Relaxed structures: R-3 CaSnF6(01-12) on Fd-3m CoCr2O4(111)

2 cells of CaSnF6(01-12) on 2 of CoCr2O4(111), with [01-1-1] along [10-1]; the film is strained by −0.3% and −1.8% in the plane and +0.4% along its normal. The learned potential PET-MAD placed the film on the substrate, for up to three pairs of terminations. DFT then relaxed up to 6 Å on each side of the interface, with the rest of the substrate held and the rest of the film rigid, and the same atoms of each slab alone.

The interface (10 Ca, 16 Co, 32 Cr, 60 F, 64 O and 10 Sn atoms), relaxed in r2SCAN+rVV10:
192
Lattice="5.8707 0 0 0 10.1684 0 0 0 53.76" pbc="T T F"
O 2.19 3.092 6.525
Cr 2.866 2.006 7.749
Co 1.742 4.46 7.737
Co 5.843 0.047 8.566
O 4.243 1.068 8.688
O 1.621 0.98 8.833
O 1.301 5.906 8.853
O 0.018 8.396 8.922
O 3.04 8.525 8.997
O 2.966 3.367 9.1
O 0.11 3.472 9.089
Cr 1.552 7.595 9.732
Cr 2.912 0.006 9.999
Cr 4.47 2.659 10.029
Cr 4.488 7.843 10.062
Cr 1.524 2.584 10.153
Cr 0.226 5.072 10.157
O 5.838 6.775 10.977
O 2.999 1.665 11.056
O 2.983 6.965 11.098
O 0.018 1.855 11.181
O 4.623 4.227 11.219
O 1.611 9.259 11.156
O 4.288 9.349 11.223
O 1.425 4.16 11.346
Co 3.032 5.167 11.839
Co 0.062 0.013 11.869
Cr 2.902 8.482 12.406
Cr 0.006 3.39 12.483
Co 2.942 1.684 13.025
Co 5.866 6.782 12.997
O 1.339 2.616 13.699
O 4.532 2.616 13.699
O 0 4.936 13.699
O 1.596 7.7 13.699
O 4.275 7.7 13.699
O 2.935 10.02 13.699
O 0 0 13.804
O 2.935 5.084 13.804
Cr 0 1.695 14.845
Cr 1.468 4.237 14.845
Cr 4.403 4.237 14.845
Cr 2.935 6.779 14.845
Cr 1.468 9.321 14.845
Cr 4.403 9.321 14.845
O 0 3.389 15.886
O 2.935 8.474 15.886
O 1.339 0.773 15.991
O 4.532 0.773 15.991
O 2.935 3.538 15.991
O 1.596 5.857 15.991
O 4.275 5.857 15.991
O 0 8.622 15.991
Co 2.935 1.695 16.643
Co 0 6.779 16.643
Cr 0 0 17.242
Cr 2.935 5.084 17.242
Co 0 3.389 17.841
Co 2.935 8.474 17.841
O 0 1.546 18.493
O 1.596 4.311 18.493
O 4.275 4.311 18.493
O 2.935 6.631 18.493
O 1.339 9.395 18.493
O 4.532 9.395 18.493
O 2.935 1.695 18.598
O 0 6.779 18.598
Cr 1.468 0.847 19.639
Cr 4.403 0.847 19.639
Cr 2.935 3.389 19.639
Cr 1.468 5.932 19.639
Cr 4.403 5.932 19.639
Cr 0 8.474 19.639
O 0 0 20.68
O 2.935 5.084 20.68
O 2.935 0.148 20.785
O 1.596 2.468 20.785
O 4.275 2.468 20.785
O 0 5.232 20.785
O 1.339 7.552 20.785
O 4.532 7.552 20.785
Co 0.004 3.393 21.435
Co 2.937 8.464 21.461
Cr 2.938 1.698 22
Cr 5.863 6.779 22.06
Co 2.98 5.084 22.632
Co 0.058 10.098 22.64
O 1.645 0.882 23.244
O 4.312 0.913 23.183
O 2.97 3.234 23.27
O 1.342 5.964 23.28
O 4.574 5.974 23.337
O 0.071 3.38 23.385
O 0.031 8.287 23.351
O 2.941 8.409 23.42
Cr 3.09 10.127 24.313
Cr 1.516 2.471 24.408
Cr 4.463 2.508 24.351
Cr 0.039 5.046 24.488
Cr 1.519 7.458 24.46
Cr 4.431 7.587 24.569
O 3.046 1.618 25.37
O 0.03 1.756 25.434
O 0.057 6.718 25.48
O 2.944 6.792 25.491
O 1.362 4.033 25.648
O 4.168 9.262 25.563
O 4.624 4.039 25.669
Co 2.98 5.001 26.023
Co 4.149 0.604 26.716
Cr 0.008 3.055 26.779
O 5.008 1.829 27.832
F 2.332 0.451 27.978
F 2.753 5.512 28.032
F 0.378 4.036 28.775
F 2.837 8.221 29.187
F 0.183 9.155 29.155
F 2.914 3.131 29.39
Sn 1.999 4.815 29.702
Ca 4.791 7.407 29.709
Sn 1.934 9.89 29.736
Ca 4.91 2.208 29.912
F 0.864 6.39 30.009
F 3.677 0.377 30.405
F 1.016 1.32 30.425
F 3.619 5.626 30.498
F 1.369 4.143 31.445
F 1.599 9.092 31.525
F 4.55 8.072 31.837
F 4.473 3.128 31.911
F 5.222 0.677 33.005
F 2.505 1.475 33.027
F 2.498 6.564 33.032
F 5.213 5.733 33.076
Sn 4.212 2.24 33.635
Ca 1.278 4.78 33.635
Sn 4.212 7.324 33.635
Ca 1.278 9.864 33.635
F 3.22 3.836 34.228
F 3.22 8.92 34.228
F 0.044 3.021 34.254
F 0.044 8.105 34.254
F 3.88 1.461 35.422
F 3.88 6.545 35.422
F 0.941 0.478 35.725
F 0.941 5.563 35.725
F 1.603 3.185 36.921
F 4.777 4 36.893
F 1.603 8.27 36.921
F 4.777 9.085 36.893
Ca 3.547 2.238 37.511
Sn 0.609 4.782 37.511
Ca 3.547 7.322 37.511
Sn 0.609 9.866 37.511
F 2.312 0.478 38.13
F 5.488 1.294 38.105
F 2.312 5.563 38.13
F 5.488 6.378 38.105
F 0.277 4.003 39.298
F 0.277 9.087 39.298
F 3.209 3.021 39.601
F 3.209 8.105 39.601
F 3.871 0.643 40.797
F 1.175 1.458 40.769
F 3.871 5.727 40.797
F 1.175 6.543 40.769
Sn 2.878 2.24 41.388
Ca 5.815 4.78 41.387
Sn 2.878 7.324 41.388
Ca 5.815 9.864 41.387
F 4.595 2.994 41.998
F 1.883 3.83 41.976
F 4.595 8.078 41.998
F 1.883 8.915 41.976
F 2.561 1.423 43.157
F 2.561 6.507 43.157
F 5.491 0.376 43.529
F 5.491 5.46 43.529
F 3.454 3.944 44.647
F 3.454 9.028 44.647
F 0.377 3.135 44.7
F 0.377 8.219 44.7
Ca 2.278 2.142 45.219
Ca 2.278 7.226 45.219
Sn 5.176 4.686 45.33
Sn 5.176 9.77 45.33
F 1.023 0.43 45.927
F 4.173 1.224 45.852
F 1.023 5.515 45.927
F 4.173 6.309 45.852
F 4.837 3.82 47.008
F 4.837 8.904 47.008

The strained slab of R-3 CaSnF6(01-12) alone (10 Ca, 60 F and 10 Sn atoms), relaxed in r2SCAN+rVV10:
80
Lattice="5.8707 0 0 0 10.1684 0 0 0 32" pbc="T T F"
F 3.094 1.051 6.692
F 1.208 6.348 6.856
F 0.714 9.159 7.135
F 2.986 3.753 7.267
F 3.417 8.654 7.547
F 0.235 4.069 7.728
Ca 4.667 2.39 8.033
Sn 2.187 10.113 8.047
Ca 5.297 7.532 8.112
Sn 1.879 5.082 8.207
F 0.84 1.379 8.288
F 3.6 6.035 8.416
F 3.627 0.734 9.147
F 0.834 6.308 9.366
F 1.538 9.253 9.71
F 2.057 4.042 9.869
F 4.712 3.071 10.165
F 4.658 8.162 10.166
F 5.325 0.692 11.399
F 2.579 1.575 11.418
F 2.616 6.642 11.354
F 5.259 5.721 11.473
Ca 1.403 4.836 11.95
Ca 1.403 9.921 11.95
Sn 4.336 2.297 11.95
Sn 4.336 7.381 11.95
F 3.344 3.893 12.544
F 3.344 8.977 12.544
F 0.168 3.077 12.569
F 0.168 8.161 12.569
F 4.004 1.518 13.737
F 4.004 6.602 13.737
F 1.065 0.535 14.04
F 1.065 5.619 14.04
F 1.727 3.242 15.236
F 4.902 4.057 15.208
F 1.727 8.326 15.236
F 4.902 9.141 15.208
Ca 3.671 2.294 15.826
Sn 0.734 4.839 15.827
Ca 3.671 7.379 15.826
Sn 0.734 9.923 15.827
F 2.436 0.535 16.445
F 5.612 1.35 16.42
F 2.436 5.619 16.445
F 5.612 6.435 16.42
F 0.401 4.06 17.613
F 0.401 9.144 17.613
F 3.333 3.077 17.916
F 3.333 8.161 17.916
F 3.995 0.7 19.112
F 1.299 1.515 19.085
F 3.995 5.784 19.112
F 1.299 6.599 19.085
Sn 3.002 2.297 19.703
Ca 0.068 4.836 19.702
Sn 3.002 7.381 19.703
Ca 0.068 9.921 19.702
F 4.719 3.05 20.313
F 2.007 3.887 20.292
F 4.719 8.135 20.313
F 2.007 8.971 20.292
F 2.686 1.479 21.472
F 2.686 6.563 21.472
F 5.615 0.432 21.845
F 5.615 5.516 21.845
F 0.501 3.191 23.016
F 3.578 4 22.963
F 0.501 8.276 23.016
F 3.578 9.085 22.963
Ca 2.402 2.198 23.534
Ca 2.402 7.282 23.534
Sn 5.3 4.743 23.645
Sn 5.3 9.827 23.645
F 1.147 0.487 24.242
F 4.297 1.281 24.167
F 1.147 5.571 24.242
F 4.297 6.365 24.167
F 4.961 3.876 25.323
F 4.961 8.96 25.323

The interface (10 Ca, 16 Co, 32 Cr, 60 F, 64 O and 10 Sn atoms), relaxed in r2SCAN+rVV10:
192
Lattice="5.8707 0 0 0 10.1684 0 0 0 53.76" pbc="T T F"
O 2.184 3.088 6.517
Cr 2.866 2.005 7.741
Co 1.737 4.456 7.73
Co 5.843 0.048 8.558
O 4.244 1.067 8.68
O 1.621 0.98 8.827
O 1.299 5.906 8.845
O 0.018 8.397 8.915
O 3.04 8.525 8.99
O 2.966 3.366 9.092
O 0.11 3.473 9.081
Cr 1.552 7.594 9.723
Cr 2.911 0.007 9.992
Cr 4.47 2.659 10.021
Cr 1.524 2.584 10.146
Cr 4.488 7.843 10.055
Cr 0.226 5.072 10.151
O 2.999 1.666 11.049
O 5.838 6.776 10.969
O 2.983 6.966 11.089
O 1.611 9.259 11.15
O 0.018 1.855 11.174
O 4.623 4.227 11.212
O 4.287 9.349 11.216
O 1.425 4.159 11.339
Co 3.032 5.167 11.831
Co 0.061 0.013 11.861
Cr 2.902 8.482 12.399
Cr 0.006 3.39 12.476
Co 2.943 1.684 13.018
Co 5.866 6.782 12.989
O 1.339 2.616 13.693
O 4.532 2.616 13.693
O 0 4.936 13.693
O 1.596 7.7 13.693
O 4.275 7.7 13.693
O 2.935 10.02 13.693
O 0 0 13.797
O 2.935 5.084 13.797
Cr 0 1.695 14.839
Cr 1.468 4.237 14.839
Cr 4.403 4.237 14.839
Cr 2.935 6.779 14.839
Cr 1.468 9.321 14.839
Cr 4.403 9.321 14.839
O 0 3.389 15.88
O 2.935 8.474 15.88
O 1.339 0.773 15.985
O 4.532 0.773 15.985
O 2.935 3.538 15.985
O 1.596 5.857 15.985
O 4.275 5.857 15.985
O 0 8.622 15.985
Co 2.935 1.695 16.636
Co 0 6.779 16.636
Cr 0 0 17.235
Cr 2.935 5.084 17.235
Co 0 3.389 17.834
Co 2.935 8.474 17.834
O 0 1.546 18.486
O 1.596 4.311 18.486
O 4.275 4.311 18.486
O 2.935 6.631 18.486
O 1.339 9.395 18.486
O 4.532 9.395 18.486
O 2.935 1.695 18.591
O 0 6.779 18.591
Cr 1.468 0.847 19.632
Cr 4.403 0.847 19.632
Cr 2.935 3.389 19.632
Cr 1.468 5.932 19.632
Cr 4.403 5.932 19.632
Cr 0 8.474 19.632
O 0 0 20.673
O 2.935 5.084 20.673
O 2.935 0.148 20.778
O 1.596 2.468 20.778
O 4.275 2.468 20.778
O 0 5.232 20.778
O 1.339 7.552 20.778
O 4.532 7.552 20.778
Co 0.005 3.394 21.431
Co 2.938 8.466 21.457
Cr 2.939 1.702 21.997
Cr 5.864 6.785 22.052
Co 2.984 5.093 22.625
Co 0.063 10.113 22.635
O 1.648 0.896 23.249
O 4.318 0.931 23.183
O 2.975 3.243 23.265
O 1.348 5.978 23.272
O 4.575 5.989 23.332
O 0.037 8.299 23.337
O 0.08 3.395 23.382
O 2.947 8.433 23.418
Cr 3.101 10.147 24.32
Cr 1.523 2.487 24.408
Cr 4.467 2.529 24.351
Cr 1.526 7.476 24.449
Cr 0.044 5.066 24.48
Cr 4.441 7.609 24.563
O 3.057 1.635 25.378
O 0.032 1.783 25.442
O 0.066 6.737 25.47
O 2.951 6.819 25.487
O 1.371 4.057 25.645
O 4.203 9.291 25.554
O 4.63 4.065 25.664
Co 2.987 5.032 26.028
Co 4.219 0.636 26.714
Cr 0.026 3.092 26.781
O 5.078 1.855 27.856
F 2.472 0.452 28.034
F 2.779 5.503 28.043
F 0.482 4.042 28.863
F 0.34 9.172 29.225
F 2.999 8.24 29.275
F 3.044 3.137 29.448
Sn 2.125 4.819 29.756
Ca 4.956 7.437 29.809
Sn 2.089 9.914 29.803
Ca 5.051 2.236 29.949
F 1.017 6.406 30.103
F 3.827 0.41 30.473
F 1.158 1.346 30.469
F 3.775 5.631 30.495
F 1.553 4.169 31.527
F 1.749 9.133 31.599
F 4.705 8.132 31.913
F 4.646 3.156 31.97
F 5.377 0.72 33.092
F 2.661 1.53 33.102
F 5.374 5.79 33.137
F 2.662 6.613 33.098
Sn 4.372 2.293 33.707
Ca 1.438 4.833 33.706
Sn 4.372 7.377 33.707
Ca 1.438 9.917 33.706
F 0.203 3.074 34.325
F 3.38 3.889 34.3
F 0.203 8.158 34.325
F 3.38 8.973 34.3
F 4.039 1.514 35.493
F 4.039 6.598 35.493
F 1.101 0.531 35.796
F 1.101 5.616 35.796
F 1.762 3.238 36.992
F 4.937 4.053 36.965
F 1.762 8.322 36.992
F 4.937 9.138 36.965
Ca 3.706 2.291 37.582
Sn 0.769 4.835 37.583
Ca 3.706 7.375 37.582
Sn 0.769 9.919 37.583
F 2.472 0.531 38.201
F 5.648 1.347 38.176
F 2.472 5.616 38.201
F 5.648 6.431 38.176
F 0.437 4.056 39.369
F 0.437 9.14 39.369
F 3.369 3.073 39.672
F 3.369 8.158 39.672
F 1.335 1.511 40.841
F 1.335 6.596 40.841
F 4.031 0.696 40.868
F 4.031 5.78 40.868
Sn 3.037 2.293 41.459
Ca 0.104 4.833 41.458
Sn 3.037 7.377 41.459
Ca 0.104 9.917 41.458
F 2.043 3.883 42.048
F 2.043 8.967 42.048
F 4.755 3.047 42.069
F 4.755 8.131 42.069
F 2.721 1.476 43.228
F 2.721 6.56 43.228
F 5.65 0.428 43.601
F 5.65 5.513 43.601
F 3.613 3.997 44.719
F 3.613 9.081 44.719
F 0.536 3.188 44.772
F 0.536 8.272 44.772
Ca 2.438 2.194 45.29
Ca 2.438 7.279 45.29
Sn 5.335 4.739 45.401
Sn 5.335 9.823 45.401
F 4.332 1.277 45.923
F 4.332 6.362 45.923
F 1.183 0.483 45.999
F 1.183 5.568 45.999
F 4.997 3.873 47.08
F 4.997 8.957 47.08
